Relaxed structures from a DFT study of these cases:
- the reaction SiMe3(NHSiMe3) → Si2C5H16N* + CH3* (SiMe3(NHSiMe3) = hexamethyldisilazane) on bare W(110)
- the reaction SiMe3(NHSiMe3) → hmds* + H* (by N-H scission; SiMe3(NHSiMe3) = hexamethyldisilazane) on bare W(110)
- the reaction SiMe3(NHSiMe3) → SiMe3* + NHSiMe3* (SiMe3(NHSiMe3) = hexamethyldisilazane) on bare W(110)
- hexamethyldisilazane adsorbed on bare W(110)
- the reaction SiMe3(NHSiMe3) → C6H18NSi2* + H* (by C-H scission; SiMe3(NHSiMe3) = hexamethyldisilazane) on bare W(110)

They can include metastable forms and reference structures, such as a clean host or a free molecule. Learned potentials proposed many of the starting structures, and made any amorphous part.

A slab (C6H19NSi2W64), relaxed in r2SCAN+rVV10 with the first 32 atoms held:
92
Lattice="10.9511 0 0 -3.6504 10.3248 0 0 0 30" pbc="T T F"
W 0.913 1.291 6
W 3.65 1.291 6
W 6.388 1.291 6
W 9.126 1.291 6
W 0 3.872 6
W 2.738 3.872 6
W 5.476 3.872 6
W 8.213 3.872 6
W -0.913 6.453 6
W 1.825 6.453 6
W 4.563 6.453 6
W 7.301 6.453 6
W -1.825 9.034 6
W 0.913 9.034 6
W 3.65 9.034 6
W 6.388 9.034 6
W 0 0 8.235
W 2.738 0 8.235
W 5.476 0 8.235
W 8.213 0 8.235
W -0.913 2.581 8.235
W 1.825 2.581 8.235
W 4.563 2.581 8.235
W 7.301 2.581 8.235
W -1.825 5.162 8.235
W 0.913 5.162 8.235
W 3.65 5.162 8.235
W 6.388 5.162 8.235
W -2.738 7.744 8.235
W 0 7.744 8.235
W 2.738 7.744 8.235
W 5.476 7.744 8.235
W 0.912 1.288 10.478
W 3.646 1.292 10.476
W 6.388 1.29 10.469
W 9.121 1.294 10.475
W 0.005 3.869 10.48
W 2.738 3.874 10.488
W 5.463 3.88 10.485
W 8.213 3.873 10.468
W 1.836 6.445 10.487
W -0.912 6.452 10.465
W 4.56 6.451 10.489
W 7.295 6.457 10.476
W -1.821 9.032 10.473
W 0.915 9.033 10.467
W 3.656 9.029 10.482
W 6.389 9.038 10.477
W 0.002 0 12.627
W 5.478 0.002 12.648
W 8.207 0.022 12.626
W 4.581 2.567 12.613
W 10.018 2.581 12.624
W 6.403 5.145 12.613
W 0.896 5.173 12.621
W 9.12 5.161 12.641
W -2.715 7.742 12.618
W 0.002 7.746 12.641
W 2.721 7.758 12.618
W -0.902 10.308 12.622
W 1.825 2.568 12.69
W 7.298 2.581 12.655
W 5.481 7.747 12.697
W 3.64 5.168 12.779
H 1.115 2.79 14.713
H 6.255 7.123 14.702
H 4.725 8.188 14.76
H 2.82 2.131 14.963
H 4.45 4.324 15.165
C 5.47 7.595 15.339
C 1.959 2.629 15.434
N 3.748 5.049 15.362
H 0.838 6.015 15.377
H 5.998 8.316 15.969
H 1.539 1.911 16.145
Si 2.387 4.258 16.232
H -0.017 4.743 16.239
C 0.886 5.36 16.255
Si 4.588 6.298 16.342
H 6.616 4.951 16.672
H 2.621 7.745 16.695
H 0.844 5.997 17.139
C 5.909 5.444 17.348
C 3.359 7.274 17.351
H 3.913 8.08 17.842
H 6.474 6.177 17.928
H 3.685 3.034 17.963
C 2.885 3.78 17.978
H 5.522 4.692 18.035
H 2.827 6.721 18.123
H 2.017 3.311 18.452
H 3.202 4.603 18.616

A slab (C6H19NSi2W64), relaxed in r2SCAN+rVV10 with the first 32 atoms held:
92
Lattice="10.9511 0 0 -3.6504 10.3248 0 0 0 30" pbc="T T F"
W 0.913 1.291 6
W 3.65 1.291 6
W 6.388 1.291 6
W 9.126 1.291 6
W 0 3.872 6
W 2.738 3.872 6
W 5.476 3.872 6
W 8.213 3.872 6
W -0.913 6.453 6
W 1.825 6.453 6
W 4.563 6.453 6
W 7.301 6.453 6
W -1.825 9.034 6
W 0.913 9.034 6
W 3.65 9.034 6
W 6.388 9.034 6
W 0 0 8.235
W 2.738 0 8.235
W 5.476 0 8.235
W 8.213 0 8.235
W -0.913 2.581 8.235
W 1.825 2.581 8.235
W 4.563 2.581 8.235
W 7.301 2.581 8.235
W -1.825 5.162 8.235
W 0.913 5.162 8.235
W 3.65 5.162 8.235
W 6.388 5.162 8.235
W -2.738 7.744 8.235
W 0 7.744 8.235
W 2.738 7.744 8.235
W 5.476 7.744 8.235
W 4.549 6.439 10.442
W 0.915 1.302 10.463
W 3.652 1.29 10.475
W 6.39 1.292 10.476
W 9.129 1.294 10.484
W 0 3.876 10.479
W 2.74 3.87 10.472
W 5.479 3.865 10.476
W 8.216 3.877 10.474
W -0.928 6.466 10.497
W 1.809 6.462 10.488
W 7.287 6.456 10.471
W -1.816 9.026 10.505
W 0.91 9.027 10.477
W 3.654 9.028 10.475
W 6.401 9.029 10.475
W 2.757 0.01 12.628
W 5.481 0.014 12.624
W 8.162 0.054 12.629
W 1.815 2.563 12.629
W 4.555 2.586 12.64
W 10.025 2.563 12.644
W 0.911 5.13 12.623
W 3.66 5.164 12.607
W 6.399 5.177 12.621
W 9.12 5.154 12.637
W 2.775 7.755 12.619
W 5.506 7.757 12.628
W 10.942 0.007 12.669
W 7.296 2.592 12.653
W 0.013 7.736 12.815
W -2.709 7.766 12.788
C 6.767 8.641 14.374
H 5.633 8.407 14.493
H 6.77 9.764 14.612
H 0.645 4.664 15.148
H 3.527 7.028 15.05
N 0.337 7.7 15.067
Si -1.482 7.759 15.13
H 0.645 8.672 15.145
H 7.102 8.235 15.33
H -1.729 5.328 15.683
H -1.195 10.164 15.729
C 3.099 7.354 16.01
C 1.097 4.974 16.103
H 7.778 6.225 16.089
C -2.081 6.267 16.121
H 3.198 8.442 16.068
H 2.051 4.448 16.18
C -1.68 9.306 16.208
Si 1.335 6.814 16.256
H -2.705 9.603 16.425
H 3.732 6.916 16.789
H 0.431 4.597 16.884
H -1.774 6.297 17.17
H -1.18 9.132 17.166
C 0.883 7.391 17.979
H 1.04 8.467 18.088
H -0.142 7.167 18.271
H 1.545 6.895 18.695

A slab (C6H19NSi2W64), relaxed in r2SCAN+rVV10 with the first 32 atoms held:
92
Lattice="10.9511 0 0 -3.6504 10.3248 0 0 0 30" pbc="T T F"
W 0.913 1.291 6
W 3.65 1.291 6
W 6.388 1.291 6
W 9.126 1.291 6
W 0 3.872 6
W 2.738 3.872 6
W 5.476 3.872 6
W 8.213 3.872 6
W -0.913 6.453 6
W 1.825 6.453 6
W 4.563 6.453 6
W 7.301 6.453 6
W -1.825 9.034 6
W 0.913 9.034 6
W 3.65 9.034 6
W 6.388 9.034 6
W 0 0 8.235
W 2.738 0 8.235
W 5.476 0 8.235
W 8.213 0 8.235
W -0.913 2.581 8.235
W 1.825 2.581 8.235
W 4.563 2.581 8.235
W 7.301 2.581 8.235
W -1.825 5.162 8.235
W 0.913 5.162 8.235
W 3.65 5.162 8.235
W 6.388 5.162 8.235
W -2.738 7.744 8.235
W 0 7.744 8.235
W 2.738 7.744 8.235
W 5.476 7.744 8.235
W 0.912 1.288 10.477
W 3.649 1.291 10.474
W 6.388 1.29 10.471
W 9.123 1.296 10.476
W 0.004 3.87 10.479
W 2.738 3.875 10.49
W 5.462 3.88 10.487
W 8.212 3.873 10.468
W 1.836 6.443 10.489
W -0.911 6.451 10.465
W 4.56 6.451 10.488
W 7.294 6.458 10.474
W -1.822 9.032 10.472
W 0.915 9.033 10.469
W 3.656 9.029 10.481
W 6.39 9.038 10.477
W 0.005 0.002 12.627
W 5.479 0.003 12.649
W 8.208 0.02 12.628
W 4.577 2.566 12.616
W 10.02 2.578 12.625
W 6.401 5.144 12.612
W 0.894 5.164 12.632
W 9.114 5.16 12.633
W -2.713 7.743 12.617
W 0.004 7.749 12.636
W 2.724 7.76 12.619
W -0.901 10.31 12.622
W 1.825 2.567 12.671
W 7.298 2.579 12.655
W 5.482 7.75 12.692
W 3.643 5.168 12.791
H 6.285 7.071 14.716
H 4.836 8.242 14.736
H 1.271 2.525 14.769
H 0.231 5.016 15.081
H 2.962 2.04 15.24
H 4.457 4.363 15.19
N 3.736 5.082 15.331
C 5.519 7.59 15.333
C 2.059 2.563 15.562
H 0.976 6.392 15.895
C 0.804 5.32 15.973
H 6.076 8.277 15.976
Si 2.348 4.3 16.17
H 1.603 1.953 16.35
Si 4.5 6.382 16.313
H 2.633 7.983 16.338
H 0.13 5.141 16.818
H 6.472 5.054 16.925
C 3.194 7.448 17.112
C 5.708 5.589 17.498
H 3.715 8.206 17.705
H 2.481 6.947 17.763
C 2.714 4.047 17.998
H 3.538 3.342 18.135
H 6.223 6.366 18.069
H 5.264 4.889 18.204
H 1.824 3.588 18.439
H 2.937 4.945 18.573

A slab (C6H19NSi2W64), relaxed in r2SCAN+rVV10 with the first 32 atoms held:
92
Lattice="10.9511 0 0 -3.6504 10.3248 0 0 0 30" pbc="T T F"
W 0.913 1.291 6
W 3.65 1.291 6
W 6.388 1.291 6
W 9.126 1.291 6
W 0 3.872 6
W 2.738 3.872 6
W 5.476 3.872 6
W 8.213 3.872 6
W -0.913 6.453 6
W 1.825 6.453 6
W 4.563 6.453 6
W 7.301 6.453 6
W -1.825 9.034 6
W 0.913 9.034 6
W 3.65 9.034 6
W 6.388 9.034 6
W 0 0 8.235
W 2.738 0 8.235
W 5.476 0 8.235
W 8.213 0 8.235
W -0.913 2.581 8.235
W 1.825 2.581 8.235
W 4.563 2.581 8.235
W 7.301 2.581 8.235
W -1.825 5.162 8.235
W 0.913 5.162 8.235
W 3.65 5.162 8.235
W 6.388 5.162 8.235
W -2.738 7.744 8.235
W 0 7.744 8.235
W 2.738 7.744 8.235
W 5.476 7.744 8.235
W 0.912 1.289 10.476
W 3.65 1.29 10.472
W 6.389 1.291 10.47
W 9.122 1.295 10.477
W 0.004 3.871 10.48
W 2.737 3.875 10.49
W 5.461 3.88 10.487
W 8.212 3.873 10.469
W 1.836 6.443 10.49
W 4.561 6.45 10.488
W -0.911 6.451 10.466
W 7.294 6.458 10.475
W -1.822 9.033 10.472
W 0.915 9.033 10.466
W 3.656 9.028 10.48
W 6.39 9.037 10.477
W 0.006 0.003 12.627
W 5.478 0.004 12.645
W 8.208 0.023 12.626
W 4.576 2.567 12.616
W 10.023 2.579 12.628
W 6.4 5.146 12.615
W 0.896 5.163 12.64
W 9.111 5.161 12.632
W -2.716 7.743 12.619
W 0.002 7.749 12.632
W 2.723 7.76 12.615
W -0.902 10.311 12.62
W 1.823 2.57 12.663
W 7.3 2.58 12.656
W 5.483 7.747 12.693
W 3.643 5.164 12.788
H 4.794 8.271 14.699
H 1.5 2.256 14.804
H 6.214 7.068 14.765
H 0.769 5.821 15
H 4.478 4.41 15.229
N 3.713 5.084 15.345
C 5.44 7.619 15.338
H 3.189 1.985 15.377
C 2.233 2.45 15.621
H -0.073 4.446 15.735
C 0.749 5.15 15.878
H 2.292 7.804 16.043
H 5.983 8.312 15.986
Si 2.346 4.233 16.153
Si 4.347 6.464 16.305
H 1.792 1.872 16.442
H 0.499 5.8 16.72
C 2.917 7.504 16.891
H 6.268 5.235 17.219
H 3.324 8.422 17.326
H 2.275 7.039 17.638
C 5.455 5.817 17.665
C 2.598 4.086 18.011
H 5.915 6.66 18.187
H 3.451 3.45 18.258
H 1.703 3.591 18.401
H 4.961 5.191 18.404
H 2.705 5.028 18.546

A slab (C6H19NSi2W64), relaxed in r2SCAN+rVV10 with the first 32 atoms held:
92
Lattice="10.9511 0 0 -3.6504 10.3248 0 0 0 30" pbc="T T F"
W 0.913 1.291 6
W 3.65 1.291 6
W 6.388 1.291 6
W 9.126 1.291 6
W 0 3.872 6
W 2.738 3.872 6
W 5.476 3.872 6
W 8.213 3.872 6
W -0.913 6.453 6
W 1.825 6.453 6
W 4.563 6.453 6
W 7.301 6.453 6
W -1.825 9.034 6
W 0.913 9.034 6
W 3.65 9.034 6
W 6.388 9.034 6
W 0 0 8.235
W 2.738 0 8.235
W 5.476 0 8.235
W 8.213 0 8.235
W -0.913 2.581 8.235
W 1.825 2.581 8.235
W 4.563 2.581 8.235
W 7.301 2.581 8.235
W -1.825 5.162 8.235
W 0.913 5.162 8.235
W 3.65 5.162 8.235
W 6.388 5.162 8.235
W -2.738 7.744 8.235
W 0 7.744 8.235
W 2.738 7.744 8.235
W 5.476 7.744 8.235
W 0.914 1.289 10.478
W 3.653 1.293 10.477
W 6.39 1.289 10.479
W 9.128 1.291 10.478
W 0.001 3.871 10.474
W 2.733 3.876 10.479
W 5.474 3.875 10.478
W 8.21 3.875 10.476
W -0.907 6.45 10.477
W 4.568 6.448 10.481
W 1.826 6.451 10.477
W 7.3 6.453 10.475
W -1.827 9.033 10.478
W 0.911 9.035 10.477
W 3.65 9.032 10.477
W 6.387 9.035 10.479
W 2.738 -0.001 12.649
W 5.474 0.001 12.643
W 1.823 2.564 12.626
W 4.556 2.573 12.633
W 7.301 2.562 12.624
W 10.03 2.572 12.632
W -1.824 5.161 12.614
W 3.651 5.167 12.639
W -2.732 7.75 12.635
W 0.002 7.761 12.626
W 2.744 7.758 12.629
W 5.479 7.759 12.632
W 7.299 10.322 12.645
W 0.912 5.16 12.684
W 6.388 5.161 12.683
W 4.564 10.322 12.653
H 6.233 4.448 14.76
H 0.805 5.801 14.778
H 1.271 4.147 15.399
H 6.64 6.098 15.436
H 4.041 6.475 15.501
H 4.189 2.726 15.692
C 6.476 5.044 15.674
C 0.9 5.137 15.674
H 1.849 8.268 15.684
H 7.409 4.624 16.055
H -0.11 5.039 16.077
N 3.742 5.816 16.216
C 4.484 2.989 16.715
C 1.699 7.872 16.696
Si 5.002 4.78 16.805
Si 2.119 6.059 16.774
H 5.301 2.322 17.005
H 0.649 8.048 16.951
H 3.632 2.765 17.363
H 2.319 8.461 17.375
C 1.938 5.405 18.515
H 2.244 4.361 18.607
C 5.523 5.202 18.551
H 5.807 6.254 18.631
H 6.386 4.597 18.844
H 0.89 5.465 18.82
H 2.525 5.994 19.222
H 4.728 5.011 19.273

A slab (C6H19NSi2W64), relaxed in r2SCAN+rVV10 with the first 32 atoms held:
92
Lattice="10.9511 0 0 -3.6504 10.3248 0 0 0 30" pbc="T T F"
W 0.913 1.291 6
W 3.65 1.291 6
W 6.388 1.291 6
W 9.126 1.291 6
W 0 3.872 6
W 2.738 3.872 6
W 5.476 3.872 6
W 8.213 3.872 6
W -0.913 6.453 6
W 1.825 6.453 6
W 4.563 6.453 6
W 7.301 6.453 6
W -1.825 9.034 6
W 0.913 9.034 6
W 3.65 9.034 6
W 6.388 9.034 6
W 0 0 8.235
W 2.738 0 8.235
W 5.476 0 8.235
W 8.213 0 8.235
W -0.913 2.581 8.235
W 1.825 2.581 8.235
W 4.563 2.581 8.235
W 7.301 2.581 8.235
W -1.825 5.162 8.235
W 0.913 5.162 8.235
W 3.65 5.162 8.235
W 6.388 5.162 8.235
W -2.738 7.744 8.235
W 0 7.744 8.235
W 2.738 7.744 8.235
W 5.476 7.744 8.235
W 0.913 1.29 10.475
W 3.651 1.293 10.478
W 6.389 1.291 10.475
W 9.13 1.291 10.475
W 0.004 3.869 10.467
W 2.738 3.878 10.495
W 5.457 3.884 10.495
W 8.209 3.872 10.468
W 1.844 6.439 10.485
W 4.564 6.446 10.488
W -0.909 6.453 10.464
W 7.295 6.456 10.467
W -1.827 9.035 10.478
W 0.911 9.034 10.474
W 3.651 9.033 10.474
W 6.386 9.037 10.477
W 1.81 2.562 12.628
W 7.312 2.56 12.61
W 10.029 2.571 12.633
W 9.123 5.164 12.584
W -2.729 7.752 12.627
W -0.003 7.768 12.612
W 2.757 7.767 12.619
W 5.483 7.767 12.632
W -0.917 10.322 12.645
W 1.831 10.315 12.631
W 7.297 10.323 12.649
W 8.211 0.001 12.655
W 4.552 2.563 12.65
W 0.913 5.143 12.654
W 6.389 5.185 12.655
W 3.642 5.164 12.815
H 7.156 4.885 14.654
H 0.222 4.998 14.657
H 4.265 2.315 14.976
H 0.674 6.731 15.09
H 3.924 6.248 15.239
N 3.678 5.256 15.321
C 0.621 5.696 15.438
H 5.976 2.194 15.465
C 6.662 5.244 15.592
H 6.605 6.333 15.567
C 5.001 2.592 15.757
H 1.87 2.716 15.884
Si 5.071 4.423 16.096
H -0.199 5.651 16.167
H 7.426 4.972 16.331
Si 2.171 5.134 16.294
H 4.671 2.034 16.639
C 1.906 3.354 16.774
H 0.932 3.271 17.265
H 2.505 7.326 17.366
H 2.652 2.944 17.454
C 2.28 6.321 17.739
C 5.104 4.617 17.966
H 1.302 6.377 18.225
H 5.985 4.063 18.306
H 5.236 5.655 18.278
H 4.244 4.204 18.492
H 3.017 6.072 18.498

A slab (C6H19NSi2W64), relaxed in r2SCAN+rVV10 with the first 32 atoms held:
92
Lattice="10.9511 0 0 -3.6504 10.3248 0 0 0 30" pbc="T T F"
W 0.913 1.291 6
W 3.65 1.291 6
W 6.388 1.291 6
W 9.126 1.291 6
W 0 3.872 6
W 2.738 3.872 6
W 5.476 3.872 6
W 8.213 3.872 6
W -0.913 6.453 6
W 1.825 6.453 6
W 4.563 6.453 6
W 7.301 6.453 6
W -1.825 9.034 6
W 0.913 9.034 6
W 3.65 9.034 6
W 6.388 9.034 6
W 0 0 8.235
W 2.738 0 8.235
W 5.476 0 8.235
W 8.213 0 8.235
W -0.913 2.581 8.235
W 1.825 2.581 8.235
W 4.563 2.581 8.235
W 7.301 2.581 8.235
W -1.825 5.162 8.235
W 0.913 5.162 8.235
W 3.65 5.162 8.235
W 6.388 5.162 8.235
W -2.738 7.744 8.235
W 0 7.744 8.235
W 2.738 7.744 8.235
W 5.476 7.744 8.235
W 0.915 1.288 10.474
W 3.65 1.29 10.473
W 6.385 1.292 10.474
W 9.129 1.289 10.481
W -0.002 3.856 10.461
W 2.736 3.873 10.489
W 5.457 3.882 10.492
W 8.212 3.872 10.476
W 1.834 6.437 10.487
W -0.909 6.45 10.481
W 4.558 6.452 10.491
W 7.298 6.454 10.474
W -1.825 9.034 10.478
W 0.917 9.026 10.482
W 3.664 9.043 10.456
W 6.391 9.035 10.475
W 0 0 12.641
W 5.472 0.002 12.621
W -0.884 2.584 12.638
W 1.823 2.591 12.628
W 4.559 2.571 12.647
W 7.301 2.576 12.642
W 6.376 5.193 12.641
W 9.117 5.175 12.644
W 2.756 7.749 12.636
W 8.206 7.733 12.649
W 5.464 7.751 12.638
W -0.909 10.314 12.64
W 4.566 10.314 12.632
W 0.933 5.176 12.664
W -0.054 7.752 12.659
W 3.692 5.116 12.82
H 8.781 3.483 13.732
C 1.261 6.787 14.281
H 2.151 7.52 14.512
H 0.415 7.379 14.744
H 4.967 2.192 15.089
H 6.837 4.653 15.085
H 4.025 6.278 15.141
N 3.573 5.356 15.196
H 1.209 3.231 15.456
Si 1.871 5.649 15.674
H 3.401 2.241 15.915
C 4.443 2.557 15.986
C 6.391 4.969 16.04
C 0.989 4.071 16.117
H -0.091 4.236 16.06
H 6.478 6.057 16.102
Si 4.642 4.381 16.271
H 4.9 2.018 16.823
H 7.024 4.536 16.821
H 2.392 7.671 17.037
H 1.234 3.793 17.147
C 1.765 6.784 17.164
H 0.731 7.131 17.255
C 4.223 4.707 18.068
H 2.035 6.304 18.104
H 4.306 5.762 18.334
H 3.233 4.354 18.36
H 4.951 4.159 18.674

A slab (C6H19NSi2W64), relaxed in r2SCAN+rVV10 with the first 32 atoms held:
92
Lattice="10.9511 0 0 -3.6504 10.3248 0 0 0 30" pbc="T T F"
W 0.913 1.291 6
W 3.65 1.291 6
W 6.388 1.291 6
W 9.126 1.291 6
W 0 3.872 6
W 2.738 3.872 6
W 5.475 3.872 6
W 8.213 3.872 6
W -0.913 6.453 6
W 1.825 6.453 6
W 4.563 6.453 6
W 7.301 6.453 6
W -1.825 9.034 6
W 0.913 9.034 6
W 3.65 9.034 6
W 6.388 9.034 6
W 0 0 8.235
W 2.738 0 8.235
W 5.476 0 8.235
W 8.213 0 8.235
W -0.913 2.581 8.235
W 1.825 2.581 8.235
W 4.563 2.581 8.235
W 7.301 2.581 8.235
W -1.825 5.162 8.235
W 0.913 5.162 8.235
W 3.65 5.162 8.235
W 6.388 5.162 8.235
W -2.738 7.744 8.235
W 0 7.744 8.235
W 2.738 7.744 8.235
W 5.475 7.744 8.235
W 0.913 1.286 10.472
W 3.65 1.29 10.476
W 6.385 1.291 10.477
W 9.121 1.3 10.483
W -0.01 3.873 10.476
W 2.743 3.86 10.461
W 5.465 3.869 10.484
W 8.204 3.877 10.488
W 1.839 6.448 10.485
W 7.312 6.449 10.47
W -0.911 6.455 10.469
W 4.554 6.452 10.486
W -1.823 9.037 10.478
W 0.922 9.03 10.484
W 3.646 9.04 10.474
W 6.391 9.034 10.47
W 0 0.006 12.647
W 2.741 0 12.635
W -0.89 2.557 12.614
W 1.832 2.574 12.631
W 4.536 2.604 12.625
W 0.895 5.135 12.577
W 6.388 5.187 12.649
W 0.009 7.729 12.638
W -2.734 7.753 12.628
W 5.54 7.773 12.598
W 1.831 10.309 12.629
W 4.565 10.316 12.611
W 7.287 2.564 12.737
W -1.825 5.174 12.744
W 3.653 5.177 12.73
W 2.731 7.746 12.711
N 3.328 6.54 14.429
H 7.406 1.619 14.653
H -0.907 5.316 14.673
Si 7.54 4.324 14.833
H 4.269 6.762 14.766
H 0.077 7.353 15.179
C 7.475 2.485 15.367
H 1.192 4.268 15.424
C -1.712 4.996 15.389
H 1.144 8.626 15.789
H 8.38 2.262 15.935
H 5.338 4.771 15.934
Si 2.334 6.445 15.91
C 0.849 7.585 15.928
H 6.588 2.354 15.992
H -1.215 4.225 15.98
H -1.888 5.887 15.997
H 6.355 6.229 15.962
C 6.355 5.143 16.07
C 1.811 4.683 16.227
H 2.687 4.033 16.308
H 0.358 7.498 16.905
H 6.684 4.895 17.086
H 3.839 8.033 17.074
H 1.244 4.619 17.16
C 3.449 7.034 17.29
H 4.298 6.369 17.453
H 2.889 7.096 18.227

A slab (C6H19NSi2W64), relaxed in r2SCAN+rVV10 with the first 32 atoms held:
92
Lattice="10.9511 0 0 -3.6504 10.3248 0 0 0 30" pbc="T T F"
W 0.913 1.291 6
W 3.65 1.291 6
W 6.388 1.291 6
W 9.126 1.291 6
W 0 3.872 6
W 2.738 3.872 6
W 5.476 3.872 6
W 8.213 3.872 6
W -0.913 6.453 6
W 1.825 6.453 6
W 4.563 6.453 6
W 7.301 6.453 6
W -1.825 9.034 6
W 0.913 9.034 6
W 3.65 9.034 6
W 6.388 9.034 6
W 0 0 8.235
W 2.738 0 8.235
W 5.476 0 8.235
W 8.213 0 8.235
W -0.913 2.581 8.235
W 1.825 2.581 8.235
W 4.563 2.581 8.235
W 7.301 2.581 8.235
W -1.825 5.162 8.235
W 0.913 5.162 8.235
W 3.65 5.162 8.235
W 6.388 5.162 8.235
W -2.738 7.744 8.235
W 0 7.744 8.235
W 2.738 7.744 8.235
W 5.476 7.744 8.235
W 0.913 1.286 10.473
W 3.65 1.29 10.476
W 6.385 1.292 10.477
W 9.121 1.299 10.484
W -0.009 3.873 10.477
W 2.743 3.86 10.461
W 5.464 3.868 10.484
W 8.205 3.877 10.489
W 1.839 6.448 10.484
W 7.312 6.449 10.47
W -0.912 6.455 10.47
W 4.554 6.452 10.485
W -1.824 9.037 10.478
W 0.922 9.03 10.484
W 3.646 9.039 10.475
W 6.391 9.034 10.47
W -0.001 0.006 12.649
W 2.741 0.001 12.636
W -0.889 2.556 12.614
W 1.831 2.574 12.633
W 4.536 2.604 12.627
W 0.897 5.135 12.577
W 6.389 5.186 12.65
W 0.008 7.73 12.637
W -2.735 7.754 12.627
W 5.54 7.773 12.599
W 1.831 10.309 12.629
W 4.564 10.316 12.612
W 7.286 2.564 12.738
W -1.824 5.174 12.745
W 3.652 5.177 12.73
W 2.731 7.747 12.71
N 3.337 6.544 14.428
H 7.407 1.619 14.652
H -0.898 5.302 14.666
Si 7.543 4.324 14.832
H 4.28 6.763 14.761
H 0.083 7.327 15.185
C 7.471 2.486 15.367
C -1.706 4.991 15.385
H 1.22 4.27 15.465
H 1.135 8.621 15.778
H 8.374 2.261 15.94
H 5.343 4.782 15.934
Si 2.352 6.456 15.916
C 0.853 7.577 15.929
H 6.582 2.355 15.987
H -1.211 4.218 15.977
H -1.874 5.884 15.99
H 6.368 6.234 15.961
C 6.362 5.148 16.07
H 2.732 4.047 16.323
C 1.851 4.691 16.255
H 0.368 7.494 16.909
H 3.849 8.076 17.042
H 6.69 4.899 17.086
H 1.3 4.628 17.198
C 3.47 7.078 17.28
H 4.327 6.424 17.448
H 2.916 7.152 18.219

A slab (C6H19NSi2W64), relaxed in r2SCAN+rVV10 with the first 32 atoms held:
92
Lattice="10.9511 0 0 -3.6504 10.3248 0 0 0 30" pbc="T T F"
W 0.913 1.291 6
W 3.65 1.291 6
W 6.388 1.291 6
W 9.126 1.291 6
W 0 3.872 6
W 2.738 3.872 6
W 5.476 3.872 6
W 8.213 3.872 6
W -0.913 6.453 6
W 1.825 6.453 6
W 4.563 6.453 6
W 7.301 6.453 6
W -1.825 9.034 6
W 0.913 9.034 6
W 3.65 9.034 6
W 6.388 9.034 6
W 0 0 8.235
W 2.738 0 8.235
W 5.476 0 8.235
W 8.213 0 8.235
W -0.913 2.581 8.235
W 1.825 2.581 8.235
W 4.563 2.581 8.235
W 7.301 2.581 8.235
W -1.825 5.162 8.235
W 0.913 5.162 8.235
W 3.65 5.162 8.235
W 6.388 5.162 8.235
W -2.738 7.744 8.235
W 0 7.744 8.235
W 2.738 7.744 8.235
W 5.476 7.744 8.235
W 0.913 1.281 10.476
W 3.655 1.289 10.484
W 6.388 1.292 10.475
W 9.127 1.294 10.47
W 0.002 3.869 10.458
W 2.73 3.873 10.479
W 5.441 3.892 10.498
W 8.202 3.877 10.463
W 1.856 6.432 10.5
W 4.571 6.446 10.492
W -0.904 6.451 10.463
W 7.293 6.459 10.467
W -1.82 9.031 10.471
W 0.916 9.033 10.477
W 3.653 9.03 10.479
W 6.389 9.038 10.476
W 0 0.01 12.626
W 8.212 0.012 12.637
W 7.292 2.548 12.611
W 1.799 2.571 12.622
W 4.561 2.556 12.641
W 10.025 2.571 12.609
W -1.821 5.164 12.572
W -2.7 7.763 12.61
W 0.012 7.772 12.619
W 2.742 7.765 12.629
W 1.848 10.308 12.647
W 0.915 5.132 12.663
W 6.376 5.182 12.676
W 5.499 7.762 12.656
W -0.896 10.316 12.673
W 3.65 5.187 12.981
H 3.077 1.688 13.746
H 7.316 4.67 14.363
H 0.368 5.727 14.606
H 5.897 8.266 14.702
H 0.533 3.937 15.033
N 3.676 5.377 14.986
C 6.706 4.871 15.305
C 0.676 4.963 15.376
C 5.47 7.76 15.599
H 6.513 3.864 15.687
Si 5.19 5.911 15.7
H 7.5 5.322 15.914
H 4.556 8.302 15.85
H -0.098 5.146 16.131
Si 2.343 5.303 16.138
H 1.783 7.692 16.151
H 6.23 8.015 16.348
H 2.923 3.011 16.842
C 2.106 6.988 16.926
C 2.529 3.891 17.358
H 2.981 7.414 17.414
C 5.243 5.607 17.571
H 1.538 3.626 17.736
H 1.305 6.933 17.67
H 5.263 4.542 17.806
H 6.191 6.03 17.918
H 3.167 4.098 18.214
H 4.453 6.07 18.16
